Relaxed surfaces of SbLaS2Ba (P4/nmm)

Miller indices refer to the conventional cell with roughly a = 4.3 Å, c = 15.2 Å. A slab's termination, or an adsorbate's site, needn't be the most stable one. Unless it was free, the lattice is the bulk crystal's, which may come from another functional.

A (001) slab (2 Ba, 2 La, 4 S and 2 Sb atoms), relaxed in RPBE:
10
Lattice="4.3526 0 0 0 4.3526 0 0 0 28.3123" pbc="T T F"
Ba 3.264 3.264 7.957
S 1.088 1.088 8.253
S 3.264 3.264 10.912
La 1.088 1.088 11.349
Sb 3.264 1.088 14.156
Sb 1.088 3.264 14.156
La 3.264 3.264 16.963
S 1.088 1.088 17.4
S 3.264 3.264 20.06
Ba 1.088 1.088 20.355

A (001) slab with H added as an adsorbate (4 Ba, 1 H, 4 La, 8 S and 4 Sb atoms, net moment 0.9 μB), relaxed in RPBE with the first 14 atoms held:
21
Lattice="4.3526 4.3526 0 -4.3526 4.3526 0 0 0 28.3123" pbc="T T F"
Ba -1.088 3.264 6.707
Ba 3.264 3.264 6.707
S 1.088 1.088 7.003
S 1.088 5.441 7.003
S -1.088 3.264 9.662
S 3.264 3.264 9.662
La 1.088 1.088 10.099
La 1.088 5.441 10.099
Sb -1.088 1.088 12.906
Sb -3.264 3.264 12.906
Sb 1.088 3.264 12.906
Sb -1.088 5.441 12.906
La -1.088 3.264 15.713
La 3.264 3.264 15.713
S 1.088 1.088 16.307
S 1.087 5.44 16.307
S -1.088 3.264 18.895
Ba 1.085 1.085 19.312
Ba 1.087 5.441 19.312
S 3.262 3.263 20.619
H 3.264 3.264 21.994

A (001) slab with H added as an adsorbate (4 Ba, 1 H, 4 La, 8 S and 4 Sb atoms, net moment 1 μB), relaxed in RPBE with the first 14 atoms held:
21
Lattice="4.3526 4.3526 0 -4.3526 4.3526 0 0 0 28.3123" pbc="T T F"
Ba -1.088 3.264 6.707
Ba 3.264 3.264 6.707
S 1.088 1.088 7.003
S 1.088 5.441 7.003
S -1.088 3.264 9.662
S 3.264 3.264 9.662
La 1.088 1.088 10.099
La 1.088 5.441 10.099
Sb -1.088 1.088 12.906
Sb -3.264 3.264 12.906
Sb 1.088 3.264 12.906
Sb -1.088 5.441 12.906
La -1.088 3.264 15.713
La 3.264 3.264 15.713
S 1.022 1.088 16.075
S 1.16 5.439 16.073
S -1.087 3.368 18.55
S -1.087 7.51 18.549
Ba 0.962 1.086 19.182
Ba 1.217 5.439 19.18
H 3.263 5.427 20.93

A (001) slab with H added as an adsorbate (4 Ba, 1 H, 4 La, 8 S and 4 Sb atoms, net moment 1 μB), relaxed in RPBE with the first 14 atoms held:
21
Lattice="4.3526 4.3526 0 -4.3526 4.3526 0 0 0 28.3123" pbc="T T F"
Ba -1.088 3.264 6.707
Ba 3.264 3.264 6.707
S 1.088 1.088 7.003
S 1.088 5.441 7.003
S -1.088 3.264 9.662
S 3.264 3.264 9.662
La 1.088 1.088 10.099
La 1.088 5.441 10.099
Sb -1.088 1.088 12.906
Sb -3.264 3.264 12.906
Sb 1.088 3.264 12.906
Sb -1.088 5.441 12.906
La -1.088 3.264 15.713
La 3.264 3.264 15.713
S -3.26 5.443 16.069
S 1.087 5.44 16.112
S -1.092 3.259 18.6
S 3.265 3.268 18.599
Ba 1.082 5.437 19.138
Ba -3.262 5.442 19.181
H -3.128 5.518 21.738

A (001) slab with OH added as an adsorbate (4 Ba, 1 H, 4 La, 1 O, 8 S and 4 Sb atoms, net moment 0.7 μB), relaxed in RPBE with the first 14 atoms held:
22
Lattice="4.3526 4.3526 0 -4.3526 4.3526 0 0 0 28.3123" pbc="T T F"
Ba -1.088 3.264 6.707
Ba 3.264 3.264 6.707
S 1.088 1.088 7.003
S 1.088 5.441 7.003
S -1.088 3.264 9.662
S 3.264 3.264 9.662
La 1.088 1.088 10.099
La 1.088 5.441 10.099
Sb -1.088 1.088 12.906
Sb -3.264 3.264 12.906
Sb 1.088 3.264 12.906
Sb -1.088 5.441 12.906
La -1.088 3.264 15.713
La 3.264 3.264 15.713
S 1.001 1.082 16.009
S 1.168 5.433 16.019
S -1.098 3.408 18.475
S -1.096 7.446 18.484
Ba 0.878 1.079 19.27
Ba 1.276 5.429 19.266
O -1.1 1.159 21.016
H 3.24 4.959 21.814

A (001) slab with OH added as an adsorbate (4 Ba, 1 H, 4 La, 1 O, 8 S and 4 Sb atoms, net moment 0.7 μB), relaxed in RPBE with the first 14 atoms held:
22
Lattice="4.3526 4.3526 0 -4.3526 4.3526 0 0 0 28.3123" pbc="T T F"
Ba -1.088 3.264 6.707
Ba 3.264 3.264 6.707
S 1.088 1.088 7.003
S 1.088 5.441 7.003
S -1.088 3.264 9.662
S 3.264 3.264 9.662
La 1.088 1.088 10.099
La 1.088 5.441 10.099
Sb -1.088 1.088 12.906
Sb -3.264 3.264 12.906
Sb 1.088 3.264 12.906
Sb -1.088 5.441 12.906
La -1.088 3.264 15.713
La 3.264 3.264 15.713
S -3.178 5.442 16.017
S 1.003 5.441 16.023
S -1.088 3.108 18.482
S 3.266 3.434 18.479
Ba -3.059 5.448 19.269
Ba 0.886 5.447 19.275
O -1.084 5.455 21.023
H -1.088 5.455 21.991

A (001) slab (4 Ba, 4 La, 8 S and 4 Sb atoms), relaxed in RPBE with the first 14 atoms held:
20
Lattice="4.3526 4.3526 0 -4.3526 4.3526 0 0 0 28.3123" pbc="T T F"
Ba -1.088 3.264 6.707
Ba 3.264 3.264 6.707
S 1.088 1.088 7.003
S 1.088 5.441 7.003
S -1.088 3.264 9.662
S 3.264 3.264 9.662
La 1.088 1.088 10.099
La 1.088 5.441 10.099
Sb -1.088 1.088 12.906
Sb -3.264 3.264 12.906
Sb 1.088 3.264 12.906
Sb -1.088 5.441 12.906
La -1.088 3.264 15.713
La 3.264 3.264 15.713
S -3.265 5.438 16.155
S 1.088 5.444 16.155
S -1.088 3.263 18.812
S 3.263 3.263 18.814
Ba 1.088 1.088 19.117
Ba 1.088 5.438 19.117
